Relaxed structures from a DFT study of the bcc Mo(110) / 7.8 Cl atoms per nm² / fcc Cu(111) junction

They can include metastable forms and reference structures, such as a clean host or a free molecule. Learned potentials proposed many of the starting structures, and made any amorphous part.

The stack (Cl6Cu70Mo55), relaxed in r2SCAN under constraints:
131
Lattice="6.7782 0 0 -0.1807 11.4156 0 0 0 35" pbc="T T F"
Mo 2.148 0.519 6.5
Mo 6.445 1.557 6.5
Mo 3.964 2.594 6.5
Mo 1.483 3.632 6.5
Mo 5.78 4.67 6.5
Mo 3.299 5.708 6.5
Mo 0.818 6.746 6.5
Mo 5.114 7.783 6.5
Mo 2.633 8.821 6.5
Mo 0.152 9.859 6.5
Mo 4.449 10.897 6.5
Mo 0 0 8.729
Mo 4.297 1.038 8.729
Mo 1.816 2.076 8.729
Mo 6.113 3.113 8.729
Mo 3.631 4.151 8.729
Mo 1.15 5.189 8.729
Mo 5.447 6.227 8.729
Mo 2.966 7.264 8.729
Mo 0.485 8.302 8.729
Mo 4.782 9.34 8.729
Mo 2.301 10.378 8.729
Mo 3.291 5.708 10.949
Mo 0.819 6.74 10.948
Mo 2.146 0.517 10.969
Mo 6.45 1.563 10.97
Mo 3.966 2.596 10.968
Mo 1.481 3.626 10.962
Mo 5.774 4.672 10.951
Mo 5.117 7.787 10.952
Mo 2.623 8.825 10.956
Mo 0.156 9.861 10.96
Mo 4.453 10.901 10.968
Mo 0.031 0.011 13.221
Mo 4.276 1.033 13.184
Mo 1.833 2.087 13.235
Mo 6.129 3.115 13.209
Mo 3.63 4.165 13.187
Mo 1.151 5.195 13.181
Mo 5.445 6.222 13.152
Mo 2.972 7.274 13.176
Mo 0.489 8.32 13.206
Mo 4.778 9.313 13.157
Mo 2.312 10.374 13.219
Mo 6.438 1.58 15.307
Mo 3.299 5.715 15.342
Mo 0.841 6.734 15.312
Mo 4.53 10.896 15.34
Mo 4.063 2.668 15.418
Mo 5.799 4.694 15.374
Mo 5.101 7.78 15.354
Mo 2.66 8.858 15.433
Mo 0.064 9.839 15.377
Mo 2.206 0.506 15.503
Mo 1.541 3.66 15.468
Cl 4.009 0.928 17.198
Cl 1.059 1.93 17.249
Cl 1.461 10.196 17.372
Cu 3.505 4.473 17.541
Cu 1.095 5.391 17.529
Cu 5.412 6.266 17.496
Cu 2.967 7.142 17.482
Cu 0.457 7.968 17.511
Cu 4.836 8.973 17.488
Cu 5.906 3.714 17.72
Cl 4.886 10.256 19.386
Cl 5.754 1.955 19.537
Cu 6.398 5.289 19.617
Cu 3.904 6.072 19.562
Cu 1.477 6.953 19.565
Cu 5.85 7.705 19.593
Cu 3.395 8.461 19.622
Cu 4.371 3.728 19.72
Cu 2.003 4.462 19.654
Cl 2.172 0.683 19.981
Cu 0.607 4.28 21.725
Cu 4.951 5.078 21.721
Cu 2.498 5.886 21.687
Cu 0.063 6.694 21.674
Cu 4.417 7.484 21.702
Cu 1.98 8.297 21.668
Cu 6.352 9.092 21.742
Cu 1.454 10.7 21.747
Cu 5.999 0.138 21.829
Cu 3.595 0.997 21.804
Cu 1.12 1.843 21.751
Cu 5.479 2.626 21.775
Cu 3.017 3.477 21.767
Cu 3.906 9.915 21.758
Cu 0.661 0.402 23.802
Cu 4.986 1.22 23.805
Cu 2.559 2.046 23.807
Cu 0.14 2.85 23.782
Cu 4.474 3.667 23.793
Cu 2.026 4.491 23.811
Cu 6.37 5.298 23.791
Cu 3.929 6.104 23.788
Cu 1.498 6.915 23.778
Cu 5.843 7.723 23.787
Cu 3.412 8.542 23.78
Cu 0.994 9.366 23.773
Cu 5.334 10.169 23.802
Cu 2.908 10.992 23.8
Cu 2.067 0.635 25.848
Cu 6.412 1.45 25.848
Cu 3.978 2.265 25.848
Cu 1.544 3.081 25.848
Cu 5.889 3.896 25.848
Cu 3.455 4.712 25.848
Cu 1.021 5.527 25.848
Cu 5.366 6.342 25.848
Cu 2.932 7.158 25.848
Cu 0.498 7.973 25.848
Cu 4.843 8.789 25.848
Cu 2.409 9.604 25.848
Cu -0.024 10.419 25.848
Cu 4.32 11.235 25.848
Cu 5.931 0.054 27.913
Cu 3.498 0.869 27.913
Cu 1.064 1.684 27.913
Cu 5.409 2.5 27.913
Cu 2.975 3.315 27.913
Cu 0.541 4.131 27.913
Cu 4.886 4.946 27.913
Cu 2.452 5.761 27.913
Cu 0.018 6.577 27.913
Cu 4.363 7.392 27.913
Cu 1.929 8.208 27.913
Cu 6.274 9.023 27.913
Cu 3.84 9.838 27.913
Cu 1.406 10.654 27.913

The stack (Cl6Cu72Mo55), relaxed in r2SCAN under constraints:
133
Lattice="6.7782 0 0 -0.1807 11.4156 0 0 0 35" pbc="T T F"
Mo 2.148 0.519 6.5
Mo 6.445 1.557 6.5
Mo 3.964 2.594 6.5
Mo 1.483 3.632 6.5
Mo 5.78 4.67 6.5
Mo 3.299 5.708 6.5
Mo 0.818 6.746 6.5
Mo 5.114 7.783 6.5
Mo 2.633 8.821 6.5
Mo 0.152 9.859 6.5
Mo 4.449 10.897 6.5
Mo 0 0 8.729
Mo 4.297 1.038 8.729
Mo 1.816 2.076 8.729
Mo 6.113 3.113 8.729
Mo 3.631 4.151 8.729
Mo 1.15 5.189 8.729
Mo 5.447 6.227 8.729
Mo 2.966 7.264 8.729
Mo 0.485 8.302 8.729
Mo 4.782 9.34 8.729
Mo 2.301 10.378 8.729
Mo 0.815 6.752 10.949
Mo 2.145 0.512 10.968
Mo 6.45 1.558 10.965
Mo 3.959 2.591 10.965
Mo 1.479 3.632 10.957
Mo 5.79 4.668 10.955
Mo 3.296 5.706 10.952
Mo 5.121 7.782 10.951
Mo 2.636 8.817 10.95
Mo 0.155 9.864 10.961
Mo 4.448 10.892 10.966
Mo 3.629 4.185 13.15
Mo 4.318 1.047 13.171
Mo 1.778 2.061 13.214
Mo 6.101 3.122 13.205
Mo 1.14 5.176 13.212
Mo 5.433 6.221 13.185
Mo 2.959 7.266 13.165
Mo 0.478 8.293 13.186
Mo 4.781 9.316 13.178
Mo 2.284 10.375 13.21
Mo 6.582 11.405 13.227
Mo 2.188 0.503 15.3
Mo 3.877 2.641 15.299
Mo 1.556 3.671 15.362
Mo 5.731 4.646 15.432
Mo 3.298 5.713 15.379
Mo 0.785 6.755 15.354
Mo 5.113 7.767 15.354
Mo 2.602 8.775 15.387
Mo 4.37 10.737 15.401
Mo 6.382 1.555 15.467
Mo 0.101 9.84 15.465
Cl 4.5 1.084 17.089
Cl 0.764 0.184 17.204
Cl 0.089 3.294 17.294
Cu 5.608 6.393 17.546
Cu 3.191 7.277 17.542
Cu 3.692 4.594 17.59
Cu 1.33 5.617 17.612
Cu 0.725 8.177 17.554
Cu 5.103 9.037 17.601
Cu 2.756 9.796 17.715
Cl 2.934 2.818 18.912
Cu 4.182 6.171 19.64
Cu 6.081 7.881 19.643
Cl 2.461 11.336 19.649
Cu 6.585 5.449 19.745
Cu 1.721 7.038 19.661
Cu 3.709 8.597 19.708
Cl 5.973 1.145 19.779
Cu 1.24 9.407 19.775
Cu 5.609 10.263 19.792
Cu 4.776 3.787 19.886
Cu 2.174 4.688 19.852
Cu 1.264 5.661 21.849
Cu 5.596 6.457 21.799
Cu 3.175 7.258 21.777
Cu 0.737 8.074 21.815
Cu 5.097 8.889 21.809
Cu 2.345 0.747 21.901
Cu 6.696 1.578 21.91
Cu 1.813 3.216 21.903
Cu 6.181 4.037 21.852
Cu 3.718 4.842 21.873
Cu 2.688 9.673 21.876
Cu 0.24 10.49 21.921
Cu 4.591 11.333 21.928
Cu 4.234 2.413 21.958
Cu 6.204 0.169 23.944
Cu 3.766 0.985 23.935
Cu 1.331 1.799 23.911
Cu 5.686 2.629 23.94
Cu 0.797 4.263 23.93
Cu 5.145 5.072 23.927
Cu 2.705 5.889 23.913
Cu 0.26 6.694 23.898
Cu 4.61 7.498 23.89
Cu 2.178 8.309 23.908
Cu 6.523 9.121 23.931
Cu 4.104 9.941 23.921
Cu 1.67 10.757 23.93
Cu 3.234 3.449 23.954
Cu 0.836 0.407 25.98
Cu 5.18 1.223 25.98
Cu 2.747 2.038 25.98
Cu 0.313 2.853 25.98
Cu 4.657 3.669 25.98
Cu 2.224 4.484 25.98
Cu 6.568 5.3 25.98
Cu 4.134 6.115 25.98
Cu 1.701 6.93 25.98
Cu 6.045 7.746 25.98
Cu 3.612 8.561 25.98
Cu 1.178 9.377 25.98
Cu 5.522 10.192 25.98
Cu 3.089 11.007 25.98
Cu 2.266 0.642 28.045
Cu 6.611 1.457 28.045
Cu 4.177 2.272 28.045
Cu 1.744 3.088 28.045
Cu 6.088 3.903 28.045
Cu 3.654 4.719 28.045
Cu 1.221 5.534 28.045
Cu 5.565 6.349 28.045
Cu 3.131 7.165 28.045
Cu 0.698 7.98 28.045
Cu 5.042 8.796 28.045
Cu 2.609 9.611 28.045
Cu 0.175 10.426 28.045
Cu 4.519 11.242 28.045

The stack (Cl6Cu71Mo55), relaxed in r2SCAN under constraints:
132
Lattice="6.7782 0 0 -0.1807 11.4156 0 0 0 35" pbc="T T F"
Mo 2.148 0.519 6.5
Mo 6.445 1.557 6.5
Mo 3.964 2.594 6.5
Mo 1.483 3.632 6.5
Mo 5.78 4.67 6.5
Mo 3.299 5.708 6.5
Mo 0.818 6.746 6.5
Mo 5.114 7.783 6.5
Mo 2.633 8.821 6.5
Mo 0.152 9.859 6.5
Mo 4.449 10.897 6.5
Mo 0 0 8.729
Mo 4.297 1.038 8.729
Mo 1.816 2.076 8.729
Mo 6.113 3.113 8.729
Mo 3.631 4.151 8.729
Mo 1.15 5.189 8.729
Mo 5.447 6.227 8.729
Mo 2.966 7.264 8.729
Mo 0.485 8.302 8.729
Mo 4.782 9.34 8.729
Mo 2.301 10.378 8.729
Mo 3.303 5.703 10.949
Mo 2.152 0.524 10.97
Mo 6.446 1.559 10.967
Mo 3.961 2.588 10.962
Mo 1.48 3.636 10.95
Mo 5.775 4.671 10.95
Mo 0.821 6.749 10.954
Mo 5.105 7.786 10.957
Mo 2.638 8.822 10.959
Mo 0.158 9.862 10.968
Mo 4.444 10.894 10.967
Mo 4.314 1.045 13.231
Mo 1.832 2.075 13.209
Mo 6.116 3.136 13.177
Mo 3.639 4.16 13.18
Mo 1.16 5.188 13.159
Mo 5.463 6.236 13.186
Mo 2.978 7.28 13.213
Mo 0.489 8.269 13.153
Mo 4.794 9.331 13.212
Mo 2.338 10.392 13.222
Mo 6.576 11.405 13.174
Mo 2.11 0.532 15.304
Mo 5.789 4.687 15.345
Mo 3.333 5.699 15.345
Mo 0.24 9.807 15.314
Mo 6.529 1.703 15.404
Mo 4.017 2.617 15.45
Mo 1.513 3.677 15.381
Mo 0.821 6.752 15.383
Mo 5.154 7.815 15.445
Mo 2.563 8.791 15.379
Mo 4.528 10.885 15.483
Cl 6.434 11.353 17.112
Cl 3.557 0.874 17.179
Cl 3.979 9.176 17.355
Cu 3.343 4.267 17.535
Cu 0.888 5.183 17.525
Cu 5.235 6.036 17.525
Cu 5.756 3.419 17.578
Cu 2.746 6.865 17.581
Cu 0.359 7.847 17.587
Cu 1.317 2.655 17.709
Cl 0.452 9.402 19.287
Cl 1.661 1.025 19.571
Cu 4.774 4.603 19.606
Cu 2.338 5.429 19.616
Cu 6.658 6.288 19.628
Cu 2.804 3.044 19.746
Cu 0.373 3.858 19.681
Cu 4.25 6.997 19.704
Cl 4.998 0.031 19.778
Cu 5.233 2.257 19.763
Cu 1.898 7.802 19.783
Cu 0.917 5.21 21.738
Cu 1.944 0.307 21.837
Cu 1.406 2.794 21.843
Cu 5.78 3.58 21.785
Cu 3.349 4.391 21.768
Cu 5.272 6.018 21.757
Cu 2.839 6.817 21.788
Cu 0.383 7.609 21.824
Cu 4.719 8.422 21.783
Cu 2.317 9.24 21.847
Cu -0.119 10.039 21.819
Cu 6.292 1.126 21.863
Cu 3.852 1.983 21.881
Cu 4.19 10.866 21.868
Cu 4.76 4.624 23.848
Cu 2.332 5.431 23.849
Cu 3.38 0.541 23.87
Cu 0.944 1.363 23.874
Cu 5.294 2.176 23.887
Cu 2.847 2.995 23.885
Cu 0.411 3.818 23.868
Cu 6.675 6.234 23.865
Cu 4.244 7.047 23.872
Cu 1.809 7.862 23.881
Cu 6.149 8.682 23.854
Cu 3.732 9.503 23.87
Cu 1.291 10.323 23.851
Cu 5.648 11.132 23.871
Cu 4.798 0.775 25.922
Cu 2.365 1.59 25.922
Cu 6.709 2.406 25.922
Cu 4.275 3.221 25.922
Cu 1.842 4.037 25.922
Cu 6.186 4.852 25.922
Cu 3.753 5.667 25.922
Cu 1.319 6.483 25.922
Cu 5.663 7.298 25.922
Cu 3.23 8.114 25.922
Cu 0.796 8.929 25.922
Cu 5.141 9.744 25.922
Cu 2.707 10.56 25.922
Cu 0.273 11.375 25.922
Cu 1.885 0.194 27.988
Cu 6.229 1.01 27.988
Cu 3.795 1.825 27.988
Cu 1.362 2.64 27.988
Cu 5.706 3.456 27.988
Cu 3.272 4.271 27.988
Cu 0.839 5.087 27.988
Cu 5.183 5.902 27.988
Cu 2.75 6.717 27.988
Cu 0.316 7.533 27.988
Cu 4.66 8.348 27.988
Cu 2.227 9.164 27.988
Cu 6.571 9.979 27.988
Cu 4.138 10.794 27.988

The stack (Cl6Cu72Mo55), relaxed in r2SCAN under constraints:
133
Lattice="6.7782 0 0 -0.1807 11.4156 0 0 0 35" pbc="T T F"
Mo 2.148 0.519 6.5
Mo 6.445 1.557 6.5
Mo 3.964 2.594 6.5
Mo 1.483 3.632 6.5
Mo 5.78 4.67 6.5
Mo 3.299 5.708 6.5
Mo 0.818 6.746 6.5
Mo 5.114 7.783 6.5
Mo 2.633 8.821 6.5
Mo 0.152 9.859 6.5
Mo 4.449 10.897 6.5
Mo 0 0 8.729
Mo 4.297 1.038 8.729
Mo 1.816 2.076 8.729
Mo 6.113 3.113 8.729
Mo 3.631 4.151 8.729
Mo 1.15 5.189 8.729
Mo 5.447 6.227 8.729
Mo 2.966 7.264 8.729
Mo 0.485 8.302 8.729
Mo 4.782 9.34 8.729
Mo 2.301 10.378 8.729
Mo 3.301 5.708 10.949
Mo 0.816 6.745 10.947
Mo 5.119 7.783 10.949
Mo 2.154 0.52 10.974
Mo 6.444 1.551 10.972
Mo 3.964 2.595 10.957
Mo 1.48 3.629 10.958
Mo 5.774 4.664 10.952
Mo 2.638 8.825 10.961
Mo 0.148 9.858 10.969
Mo 4.448 10.897 10.975
Mo 6.777 0.002 13.204
Mo 4.307 1.041 13.241
Mo 1.822 2.099 13.191
Mo 6.106 3.115 13.195
Mo 3.621 4.143 13.185
Mo 1.151 5.19 13.151
Mo 5.445 6.229 13.16
Mo 2.953 7.254 13.165
Mo 0.496 8.288 13.181
Mo 4.769 9.351 13.225
Mo 2.293 10.37 13.203
Mo 2.174 0.533 15.328
Mo 5.764 4.69 15.31
Mo 3.288 5.718 15.339
Mo 5.091 7.736 15.341
Mo 6.541 1.556 15.407
Mo 1.475 3.65 15.385
Mo 0.818 6.739 15.357
Mo 0.089 9.774 15.403
Mo 4.454 10.877 15.389
Mo 3.978 2.593 15.463
Mo 2.589 8.815 15.476
Cl 2.795 10.598 17.243
Cl 6.099 11.281 17.237
Cu 6.237 3.542 17.537
Cu 3.659 4.455 17.524
Cu 1.258 5.279 17.525
Cu 5.568 6.167 17.494
Cu 3.096 7.087 17.542
Cu 0.667 7.955 17.545
Cu 1.719 2.497 17.623
Cu 4.998 8.677 17.662
Cl 4.261 2.065 17.991
Cl 1.525 0.979 19.446
Cl 0.699 9.359 19.511
Cu 6.54 5.1 19.607
Cu 4.089 5.937 19.59
Cu 1.686 6.726 19.629
Cu 2.198 4.298 19.655
Cu 6.005 7.496 19.656
Cu 3.632 8.338 19.732
Cu 0.235 2.757 19.779
Cu 4.624 3.512 19.77
Cl 4.451 10.887 19.969
Cu 5.111 4.839 21.746
Cu 2.67 5.64 21.731
Cu 0.248 6.451 21.748
Cu 3.715 0.788 21.821
Cu 1.29 1.565 21.802
Cu 5.621 2.418 21.827
Cu 3.198 3.226 21.79
Cu 0.775 4.037 21.791
Cu 4.603 7.252 21.762
Cu 2.184 8.041 21.818
Cu 6.511 8.881 21.835
Cu 4.044 9.666 21.881
Cu 1.625 10.512 21.892
Cu 5.977 11.368 21.854
Cu 2.725 1.809 23.842
Cu 4.101 5.866 23.84
Cu 6.018 7.497 23.847
Cu 0.802 0.179 23.858
Cu 5.153 0.999 23.872
Cu 0.293 2.624 23.856
Cu 4.625 3.444 23.876
Cu 2.19 4.254 23.858
Cu 6.528 5.061 23.853
Cu 1.666 6.673 23.852
Cu 3.592 8.315 23.87
Cu 1.159 9.121 23.875
Cu 5.51 9.95 23.878
Cu 3.067 10.779 23.88
Cu 2.232 0.406 25.917
Cu 6.577 1.221 25.917
Cu 4.143 2.037 25.917
Cu 1.709 2.852 25.917
Cu 6.054 3.667 25.917
Cu 3.62 4.483 25.917
Cu 1.186 5.298 25.917
Cu 5.531 6.114 25.917
Cu 3.097 6.929 25.917
Cu 0.663 7.744 25.917
Cu 5.008 8.56 25.917
Cu 2.574 9.375 25.917
Cu 0.141 10.191 25.917
Cu 4.485 11.006 25.917
Cu 3.663 0.64 27.982
Cu 1.229 1.456 27.982
Cu 5.574 2.271 27.982
Cu 3.14 3.087 27.982
Cu 0.706 3.902 27.982
Cu 5.051 4.717 27.982
Cu 2.617 5.533 27.982
Cu 0.183 6.348 27.982
Cu 4.528 7.164 27.982
Cu 2.094 7.979 27.982
Cu 6.439 8.794 27.982
Cu 4.005 9.61 27.982
Cu 1.571 10.425 27.982
Cu 5.916 11.241 27.982

The stack (Cl6Cu70Mo55), relaxed in r2SCAN under constraints:
131
Lattice="6.7782 0 0 -0.1807 11.4156 0 0 0 35" pbc="T T F"
Mo 2.148 0.519 6.5
Mo 6.445 1.557 6.5
Mo 3.964 2.594 6.5
Mo 1.483 3.632 6.5
Mo 5.78 4.67 6.5
Mo 3.299 5.708 6.5
Mo 0.818 6.746 6.5
Mo 5.114 7.783 6.5
Mo 2.633 8.821 6.5
Mo 0.152 9.859 6.5
Mo 4.449 10.897 6.5
Mo 0 0 8.729
Mo 4.297 1.038 8.729
Mo 1.816 2.076 8.729
Mo 6.113 3.113 8.729
Mo 3.631 4.151 8.729
Mo 1.15 5.189 8.729
Mo 5.447 6.227 8.729
Mo 2.966 7.264 8.729
Mo 0.485 8.302 8.729
Mo 4.782 9.34 8.729
Mo 2.301 10.378 8.729
Mo 1.482 3.632 10.947
Mo 5.783 4.67 10.949
Mo 2.147 0.513 10.975
Mo 6.446 1.552 10.963
Mo 3.961 2.586 10.954
Mo 3.292 5.707 10.95
Mo 0.823 6.754 10.951
Mo 5.12 7.789 10.956
Mo 2.639 8.821 10.962
Mo 0.156 9.863 10.972
Mo 4.443 10.89 10.975
Mo 5.443 6.231 13.149
Mo 4.295 1.034 13.198
Mo 1.828 2.064 13.208
Mo 6.1 3.131 13.155
Mo 3.637 4.166 13.162
Mo 1.154 5.169 13.183
Mo 2.98 7.277 13.177
Mo 0.485 8.29 13.194
Mo 4.793 9.328 13.212
Mo 2.29 10.382 13.248
Mo 6.592 11.399 13.209
Mo 6.493 1.618 15.316
Mo 5.783 4.669 15.339
Mo 3.3 5.69 15.33
Mo 0.821 6.735 15.31
Mo 2.138 0.527 15.401
Mo 4.003 2.57 15.396
Mo 1.499 3.635 15.358
Mo 5.124 7.786 15.395
Mo 2.63 8.811 15.433
Mo 4.378 10.836 15.428
Mo 0.116 9.84 15.506
Cl 0.427 0.294 17.223
Cl 3.741 0.972 17.252
Cu 3.546 4.33 17.439
Cu 1.069 5.308 17.419
Cu 6.042 3.457 17.466
Cu 5.387 6.147 17.468
Cu 2.924 7.125 17.475
Cu 0.418 7.968 17.494
Cu 4.719 8.954 17.613
Cu 2.207 9.638 17.855
Cl 2.279 3.195 19.148
Cl 5.068 10.532 19.403
Cl 5.78 2.371 19.514
Cu 5.076 4.685 19.514
Cu 2.579 5.499 19.482
Cu 0.122 6.329 19.513
Cu 4.442 7.121 19.537
Cu 2.011 7.901 19.605
Cu 6.421 8.723 19.637
Cl 1.885 11.275 19.752
Cu 2.093 4.001 21.584
Cu 6.445 4.859 21.63
Cu 4.015 5.644 21.597
Cu 1.574 6.438 21.606
Cu 5.899 7.269 21.625
Cu 5.032 0.746 21.722
Cu 2.615 1.564 21.686
Cu 0.174 2.384 21.668
Cu 4.521 3.215 21.667
Cu 3.46 8.063 21.651
Cu 1.034 8.855 21.697
Cu 5.357 9.709 21.685
Cu 2.945 10.494 21.694
Cu 0.499 11.328 21.7
Cu 2.127 0.163 23.73
Cu 6.481 0.977 23.709
Cu 4.033 1.807 23.708
Cu 1.594 2.619 23.682
Cu 5.951 3.437 23.71
Cu 3.512 4.25 23.682
Cu 1.087 5.053 23.674
Cu 5.42 5.873 23.707
Cu 2.99 6.677 23.709
Cu 0.558 7.48 23.719
Cu 4.903 8.303 23.701
Cu 2.47 9.123 23.713
Cu 0.031 9.941 23.715
Cu 4.367 10.759 23.716
Cu 3.548 0.397 25.761
Cu 1.114 1.212 25.761
Cu 5.459 2.027 25.761
Cu 3.025 2.843 25.761
Cu 0.592 3.658 25.761
Cu 4.936 4.474 25.761
Cu 2.502 5.289 25.761
Cu 0.069 6.104 25.761
Cu 4.413 6.92 25.761
Cu 1.98 7.735 25.761
Cu 6.324 8.551 25.761
Cu 3.89 9.366 25.761
Cu 1.457 10.181 25.761
Cu 5.801 10.997 25.761
Cu 4.979 0.631 27.826
Cu 2.545 1.446 27.826
Cu 0.112 2.262 27.826
Cu 4.456 3.077 27.826
Cu 2.022 3.893 27.826
Cu 6.367 4.708 27.826
Cu 3.933 5.523 27.826
Cu 1.499 6.339 27.826
Cu 5.844 7.154 27.826
Cu 3.41 7.97 27.826
Cu 0.977 8.785 27.826
Cu 5.321 9.6 27.826
Cu 2.887 10.416 27.826
Cu 0.454 11.231 27.826

The stack (Cl6Cu71Mo55), relaxed in r2SCAN under constraints:
132
Lattice="6.7782 0 0 -0.1807 11.4156 0 0 0 35" pbc="T T F"
Mo 2.148 0.519 6.5
Mo 6.445 1.557 6.5
Mo 3.964 2.594 6.5
Mo 1.483 3.632 6.5
Mo 5.78 4.67 6.5
Mo 3.299 5.708 6.5
Mo 0.818 6.746 6.5
Mo 5.114 7.783 6.5
Mo 2.633 8.821 6.5
Mo 0.152 9.859 6.5
Mo 4.449 10.897 6.5
Mo 0 0 8.729
Mo 4.297 1.038 8.729
Mo 1.816 2.076 8.729
Mo 6.113 3.113 8.729
Mo 3.631 4.151 8.729
Mo 1.15 5.189 8.729
Mo 5.447 6.227 8.729
Mo 2.966 7.264 8.729
Mo 0.485 8.302 8.729
Mo 4.782 9.34 8.729
Mo 2.301 10.378 8.729
Mo 2.144 0.519 10.952
Mo 6.447 1.551 10.952
Mo 3.965 2.595 10.957
Mo 1.474 3.627 10.96
Mo 5.785 4.665 10.966
Mo 3.302 5.707 10.967
Mo 0.811 6.742 10.965
Mo 5.123 7.793 10.958
Mo 2.636 8.824 10.957
Mo 0.149 9.858 10.955
Mo 4.45 10.907 10.95
Mo 2.953 7.28 13.148
Mo 4.286 1.03 13.171
Mo 1.817 2.073 13.186
Mo 6.098 3.118 13.218
Mo 3.627 4.124 13.177
Mo 1.155 5.19 13.216
Mo 5.468 6.222 13.213
Mo 0.505 8.308 13.22
Mo 4.801 9.342 13.189
Mo 2.296 10.397 13.171
Mo -0.174 11.411 13.194
Mo 3.343 5.737 15.29
Mo 5.118 7.813 15.285
Mo 4.445 10.913 15.348
Mo 2.147 0.511 15.373
Mo 6.426 1.532 15.354
Mo 3.91 2.603 15.435
Mo 1.412 3.571 15.4
Mo 5.77 4.662 15.373
Mo 0.879 6.748 15.435
Mo 2.727 8.887 15.37
Mo 0.202 9.847 15.46
Cl 2.662 7.247 17.197
Cl 4.067 4.336 17.25
Cl 0.5 4.921 17.387
Cl 6.382 8.055 17.361
Cu 0.116 0.109 17.524
Cu 4.46 0.976 17.525
Cu 2.377 10.598 17.544
Cu 2.037 1.807 17.58
Cu 6.445 2.634 17.69
Cu 4.782 9.841 17.659
Cu 1.574 0.391 19.597
Cu 5.887 1.251 19.635
Cu 3.816 10.978 19.63
Cu 3.471 2.036 19.663
Cu 1.065 2.822 19.748
Cl 4.638 6.25 19.728
Cu 1.885 9.407 19.72
Cu 6.241 10.237 19.705
Cu 5.419 3.658 19.76
Cu 4.313 8.597 19.777
Cl 1.199 6.721 19.945
Cu 2.993 0.665 21.741
Cu 4.891 2.285 21.742
Cu 2.477 3.095 21.744
Cu 0.889 10.47 21.748
Cu 5.236 11.288 21.749
Cu 0.568 1.46 21.758
Cu 0.038 3.883 21.797
Cu 4.371 4.704 21.794
Cu 1.942 5.495 21.797
Cu 6.273 6.361 21.783
Cu 1.416 8.053 21.824
Cu 5.758 8.866 21.808
Cu 3.328 9.656 21.78
Cu 3.853 7.203 21.855
Cu 1.564 0.434 23.83
Cu 5.904 1.248 23.828
Cu 3.47 2.057 23.836
Cu 1.042 2.866 23.846
Cu 5.375 3.678 23.841
Cu 2.934 4.504 23.823
Cu 0.496 5.316 23.834
Cu 4.861 6.125 23.839
Cu 2.417 6.944 23.85
Cu -0.027 7.765 23.841
Cu 1.889 9.403 23.834
Cu 6.244 10.229 23.849
Cu 3.811 11.039 23.837
Cu 4.323 8.59 23.851
Cu 0.128 0.192 25.895
Cu 4.473 1.007 25.895
Cu 2.039 1.823 25.895
Cu 6.384 2.638 25.895
Cu 3.95 3.453 25.895
Cu 1.516 4.269 25.895
Cu 5.861 5.084 25.895
Cu 3.427 5.9 25.895
Cu 0.994 6.715 25.895
Cu 5.338 7.53 25.895
Cu 2.904 8.346 25.895
Cu 0.471 9.161 25.895
Cu 4.815 9.977 25.895
Cu 2.381 10.792 25.895
Cu 3.042 0.773 27.96
Cu 0.609 1.588 27.96
Cu 4.953 2.404 27.96
Cu 2.519 3.219 27.96
Cu 0.086 4.034 27.96
Cu 4.43 4.85 27.96
Cu 1.996 5.665 27.96
Cu 6.341 6.481 27.96
Cu 3.907 7.296 27.96
Cu 1.474 8.111 27.96
Cu 5.818 8.927 27.96
Cu 3.384 9.742 27.96
Cu 0.951 10.558 27.96
Cu 5.295 11.373 27.96
